Relaxed structures: amorphous Co55Nb20Si15Hf10

A learned potential made each cell by melting and quenching, and DFT then relaxed it at 0 K.

A cell of the glass, with its volume free (Co54Hf10Nb20Si15), relaxed in r2SCAN:
99
Lattice="10.9718 0 0 0 10.9718 0 0 0 10.9718" pbc="T T T"
Co 0.678 6.865 0.035
Co 2.334 0.363 0.248
Nb 6.578 2.148 0.151
Nb 2.563 8.577 0.209
Co 10.662 2.91 0.277
Co 2.16 2.889 0.686
Co 4.991 6.225 0.778
Co 0.383 9.409 0.946
Nb 4.691 10.717 0.864
Co 4.362 2.144 1.025
Co 8.543 3.855 1.028
Si 2.741 6.032 1.025
Co 8.858 1.398 1.093
Si 7.288 5.984 1.129
Co 9.03 9.744 1.167
Co 6.112 4.026 1.71
Nb 0.44 4.695 1.805
Nb 9.501 7.242 1.829
Hf 0.443 1.014 1.94
Nb 6.498 8.478 1.962
Co 7.042 10.94 2.025
Co 4.038 8.108 2.15
Co 2.329 9.917 2.434
Si 3.067 1.171 2.606
Hf 3.707 3.976 2.673
Nb 1.212 7.58 2.79
Co 7.809 2.556 2.858
Co 10.044 3.021 3.031
Co 5.826 6.084 3.036
Co 8.045 4.939 3.081
Co 9.054 0.528 3.253
Si 8.562 9.213 3.345
Co 10.835 9.825 3.336
Hf 5.648 1.585 3.404
Co 4.581 10.259 3.398
Co 3.377 6.362 3.466
Co 1.561 2.723 3.649
Co 10.141 5.519 3.768
Si 1.458 5.294 4.217
Co 10.064 7.891 4.402
Co 5.367 8.058 4.378
Si 3.198 8.666 4.395
Co 6.222 3.906 4.451
Co 6.856 10.116 4.484
Nb 1.853 0.046 4.697
Co 10.681 1.364 4.703
Nb 7.846 6.946 4.672
Co 3.668 1.811 4.922
Co 7.902 1.251 5.085
Co 2.994 4.062 5.221
Hf 8.759 3.687 5.332
Co 0.278 3.766 5.382
Hf 4.889 5.735 5.491
Co 2.332 6.943 5.68
Si 0.723 8.696 5.661
Hf 9.356 10.237 5.796
Nb 4.799 10.561 6
Co 5.998 1.937 6.207
Hf 10.571 6.137 6.179
Si 1.634 2.259 6.25
Si 6.586 8.522 6.298
Co 2.678 9.352 6.536
Si 6.596 4.214 6.837
Co 10.224 1.884 6.952
Co 7.075 10.736 7.079
Co 2.947 0.716 7.261
Nb 4.144 2.875 7.337
Co 0.699 10.617 7.266
Si 7.99 1.769 7.363
Hf 2.389 5.092 7.446
Nb 4.242 7.668 7.43
Co 10.032 8.295 7.355
Si 10.842 3.894 7.833
Nb 7.766 6.563 7.844
Co 8.562 4.213 8.005
Co 5.026 5.16 8.147
Si 8.169 9.15 8.203
Hf 1.403 7.82 8.302
Co 9.628 10.941 8.443
Si 5.624 0.749 8.505
Co 10.576 6.086 8.636
Co 5.936 9.017 8.555
Co 6.38 2.923 8.75
Nb 3.504 10.076 8.977
Hf 1.257 1.725 9.129
Co 0.957 10.05 9.491
Co 3.894 1.655 9.649
Nb 9.12 2.355 9.578
Si 5.661 6.762 9.57
Co 3.301 6.541 9.708
Nb 9.916 8.453 9.978
Nb 1.303 4.62 10.057
Co 6.886 4.859 10.111
Nb 4.324 4.153 10.368
Nb 9.383 5.43 10.41
Nb 7.4 10.441 10.408
Co 7.606 7.683 10.508
Co 10.302 0.266 10.655
Co 5.093 8.617 10.75

A cell of the glass, with its volume free (Co56Hf10Nb20Si15), relaxed in r2SCAN:
101
Lattice="11.0076 0 0 0 11.0076 0 0 0 11.0076" pbc="T T T"
Hf 7.116 8.412 0.128
Co 2.067 4.04 0.422
Co 6.042 5.874 0.587
Nb 2.801 1.66 0.742
Nb 3.667 10.036 0.689
Co 0.771 0.414 0.877
Hf 6.324 1.534 0.929
Si 9.792 10.028 1.046
Co 9.473 1.382 1.21
Nb 10.235 7.389 1.21
Si 0.246 2.81 1.338
Nb 8.638 3.954 1.268
Co 2.178 7.809 1.436
Si 7.839 6.417 2.04
Co 5.906 9.864 2.083
Hf 3.294 5.718 2.238
Co 4.099 2.932 2.336
Co 5.377 7.519 2.316
Si 1.137 9.619 2.265
Nb 0.412 5.286 2.402
Co 8.06 10.74 2.382
Si 4.504 0.629 2.711
Nb 5.941 4.681 2.656
Co 7.961 1.948 2.974
Co 7.894 8.509 3.005
Co 2.267 0.503 3.06
Co 10.098 9.217 3.225
Co 10.085 3.07 3.286
Nb 10.7 0.705 3.356
Nb 1.808 3.135 3.457
Co 9.546 6.618 3.639
Hf 3.493 9.019 3.583
Co 8.132 4.362 3.746
Co 0.999 7.553 3.678
Co 5.941 2.47 3.87
Co 7.085 6.514 4.248
Co 4.056 4.131 4.43
Si 6.056 8.481 4.354
Si 8.52 10.468 4.611
Co 3.816 1.609 4.739
Si 1.899 5.586 4.703
Co 1.162 9.822 4.709
Nb 5.982 0.04 4.833
Co 10.736 4.78 4.855
Nb 4.434 6.499 4.985
Si 6.252 4.418 5.319
Co 1.658 1.065 5.402
Nb 8.219 2.424 5.44
Si 10.97 2.474 5.46
Hf 10.043 8.332 5.567
Co 10.244 0.264 5.789
Si 3.341 10.526 5.949
Nb 8.629 5.579 5.994
Nb 2.147 8.039 6.246
Co 4.802 8.832 6.206
Co 7.362 8.964 6.314
Co 5.587 2.136 6.381
Hf 2.622 3.408 6.4
Co 6.395 6.764 6.623
Co 7.825 0.332 6.684
Co 2.429 5.78 6.942
Co 10.262 3.865 7.04
Co 4.707 4.919 6.978
Co 10.904 6.248 7.036
Co 7.11 4.043 7.436
Nb 1.042 10.518 7.381
Co 3.444 1.171 7.518
Co 5.528 10.817 7.468
Co 9.555 9.855 7.669
Co 1.094 2.093 7.757
Co 4.157 7.092 7.82
Hf 9.72 1.564 7.957
Si 0.012 8.209 8.094
Nb 8.503 7.443 8.25
Co 5.942 8.49 8.44
Co 4.847 3.231 8.455
Nb 3.558 9.634 8.61
Si 7.619 10.017 8.713
Hf 6.828 1.69 8.835
Nb 0.915 4.662 8.759
Co 1.955 7.262 8.775
Nb 9.011 4.505 8.985
Hf 6.101 5.853 9.067
Co 3.346 5.179 9.187
Si 2.693 2.767 9.288
Co 1.904 0.5 9.578
Co 10.595 6.694 9.673
Co 4.331 1.125 9.791
Co 10.327 0.143 9.963
Co 0.376 2.349 10.13
Co 9.462 8.864 10.063
Co 5.7 10.332 10.114
Co 8.969 2.362 10.262
Co 6.969 3.831 10.433
Hf 1.104 9.114 10.451
Nb 4.004 7.443 10.614
Co 8.401 6.171 10.701
Co 8.074 11.003 10.725
Si 1.518 6.243 10.944
Nb 4.599 3.905 10.954
Co 10.604 4.706 11.003

A cell of the glass, with its volume free (Co54Hf10Nb20Si15), relaxed in r2SCAN:
99
Lattice="10.9594 0 0 0 10.9594 0 0 0 10.9594" pbc="T T T"
Co 2.731 0.866 0.024
Si 6.204 4.073 0.148
Co 9.685 8.711 0.127
Co 4.647 2.274 0.289
Hf 7.27 1.313 0.537
Nb 7.373 6.63 0.597
Co 2.926 9.645 0.647
Co 0.597 6.473 0.671
Si 0.813 1.798 0.889
Nb 5.344 8.763 1.128
Co 9.55 2.492 1.225
Si 3.931 4.41 1.163
Nb 3.043 7.086 1.319
Si 7.868 9.534 1.368
Si 0.917 8.953 1.664
Si 1.573 4.68 1.849
Co 7.605 4.128 1.905
Nb 9.97 0.007 1.964
Hf 4.39 0.427 2.116
Co 5.571 5.62 2.068
Nb 9.614 7.655 2.25
Co 5.736 2.761 2.32
Nb 9.91 4.844 2.321
Co 1.668 0.171 2.38
Co 2.909 2.665 2.414
Co 7.055 8.059 2.845
Co 0.989 6.888 2.922
Co 6.997 10.923 2.938
Si 4.962 7.326 3.331
Nb 8.161 2.259 3.434
Nb 0.299 2.372 3.487
Co 3.148 5.675 3.456
Nb 2.849 8.998 3.514
Co 0.145 9.159 3.863
Nb 7.712 5.829 4
Co 0.987 4.762 4.126
Nb 5.14 4.351 4.173
Co 9.7 0.417 4.327
Co 3.164 0.757 4.427
Co 10.083 6.729 4.439
Co 5.411 1.648 4.52
Nb 5.388 9.766 4.542
Nb 8.536 9.054 4.574
Si 2.771 3.051 4.719
Co 9.582 3.969 4.746
Co 1.638 7.091 5.061
Co 6.5 7.737 5.159
Co 7.398 0.368 5.284
Co 7.109 3.139 5.519
Hf 0.961 0.259 5.647
Nb 4.105 7 5.671
Co 2.669 9.308 5.942
Co 0.618 2.99 6.017
Co 2.662 4.956 6.008
Co 6.202 5.465 6.118
Si 0.008 8.394 6.052
Si 8.332 4.711 6.546
Hf 10.931 5.534 6.516
Co 8.502 7.157 6.536
Hf 9.283 1.801 6.644
Co 9.456 10.087 6.593
Hf 4.165 0.329 6.913
Co 2.595 2.243 6.898
Hf 4.817 3.552 7.049
Co 6.485 1.474 7.071
Si 6.28 7.369 7.317
Nb 7.038 9.843 7.388
Hf 2.14 7.386 7.647
Co 4.535 8.843 7.677
Co 0.784 9.884 7.828
Co 4.36 6.124 8.148
Co 10.204 7.84 8.132
Co 7.896 3.178 8.292
Co 10.411 3.558 8.284
Nb 2.113 4.239 8.298
Co 9.137 5.5 8.518
Nb 0.982 1.417 8.825
Nb 6.717 5.347 8.837
Co 7.552 0.805 8.995
Co 8.102 7.696 9.041
Co 2.713 10.235 8.99
Si 3.56 2.006 9.1
Co 0.521 5.95 9.057
Co 5.904 2.462 9.199
Hf 9.591 10.328 9.165
Si 5.892 8.005 9.572
Co 4.321 4.189 9.668
Si 9.388 2.068 9.795
Co 3.669 8.101 9.802
Nb 5.051 10.73 9.903
Hf 1.07 8.352 10.05
Co 2.586 5.861 10.158
Co 7.324 9.606 10.2
Si 9.679 6.492 10.451
Co 8.517 4.229 10.591
Nb 0.108 4.099 10.658
Co 4.97 6.228 10.702
Co 2.343 3.268 10.887
Co 0.607 10.633 10.925

A cell of the glass, with its volume free (Co56Hf10Nb20Si15), relaxed in r2SCAN:
101
Lattice="11.0008 0 0 0 11.0008 0 0 0 11.0008" pbc="T T T"
Si 9.132 7.851 0.123
Co 4.645 3.899 0.167
Co 6.401 2.081 0.419
Si 1.588 7.787 0.436
Co 9.372 1.227 0.531
Co 6.934 7.296 0.824
Hf 7.529 10.222 0.814
Co 3.702 1.686 0.899
Hf 1.167 1.424 1.004
Nb 3.193 9.985 0.963
Nb 6.85 4.58 1.14
Nb 10.653 9.848 1.088
Co 9.337 3.685 1.186
Co 8.936 5.991 1.556
Nb 4.549 6.608 1.66
Co 5.275 9.162 1.823
Co 10.796 7.473 1.899
Si 5.351 0.513 2.038
Nb 2.898 3.956 2.031
Co 1.939 6.238 2.045
Co 5.149 2.836 2.408
Co 8.503 8.409 2.404
Si 10.136 2.015 2.573
Nb 7.563 1.998 2.765
Co 1.542 9.563 2.774
Hf 0.058 4.691 2.865
Co 9.111 10.885 3.06
Co 7.142 6.446 3.174
Co 3.294 8.146 3.151
Nb 2.949 0.984 3.347
Co 6.721 10.313 3.431
Co 8.534 4.334 3.526
Co 1.256 2.677 3.602
Co 0.373 0.396 3.688
Si 5.722 8.163 3.737
Co 9.489 6.642 3.825
Co 10.4 9.005 3.774
Nb 5.769 4.585 3.945
Si 3.34 5.755 3.925
Co 4.289 10.118 3.991
Nb 1.025 7.125 4.249
Co 3.576 3.281 4.469
Nb 5.46 1.452 4.667
Nb 8.07 8.422 4.873
Si 7.852 0.333 5.101
Nb 10.038 2.508 5.053
Co 7.599 2.692 5.296
Hf 1.506 9.862 5.389
Co 10.479 5.232 5.457
Co 9.885 10.398 5.546
Co 5.982 6.774 5.608
Nb 3.726 7.966 5.58
Co 1.859 1.589 5.721
Co 6.04 9.684 5.835
Hf 1.654 4.291 5.954
Nb 8.164 5.202 5.971
Co 3.98 5.467 6.124
Co 10.112 7.789 6.119
Co 5.674 3.734 6.279
Si 3.845 2.571 6.67
Co 1.467 6.88 6.665
Nb 4.044 10.853 6.726
Si 10.973 0.792 6.949
Co 6.312 1.306 7.023
Co 8.769 1.351 6.978
Co 7.713 7.293 7.276
Hf 8.257 9.813 7.509
Co 7.531 3.365 7.698
Si 5.979 5.469 7.655
Si 10.621 6.04 7.746
Co 2.76 8.649 7.673
Nb 5.414 8.148 7.944
Co 1.848 10.9 7.9
Hf 10.056 3.391 7.957
Nb 0.157 9.185 7.993
Nb 1.785 2.315 8.23
Si 3.112 6.371 8.222
Co 3.939 4.218 8.478
Co 5.896 10.424 8.517
Co 1.403 4.78 8.662
Co 9.592 7.682 8.855
Nb 4.723 1.876 9.175
Co 1.198 7.296 9.201
Si 3.68 10.059 9.23
Co 10.792 0.749 9.342
Hf 7.787 1.155 9.349
Hf 8.123 5.769 9.432
Co 6.366 3.81 9.535
Co 7.373 8.384 9.598
Co 2.558 0.856 10.024
Nb 5.219 6.11 10.026
Co 3.381 7.934 9.98
Co 9.429 9.934 9.956
Co 1.362 9.712 10.141
Co 8.654 3.319 10.164
Co 0.084 2.989 10.337
Si 2.527 3.355 10.436
Si 5.393 8.724 10.644
Co 2.751 5.653 10.661
Co 5.184 0.035 10.754
Hf 0.002 5.614 10.759
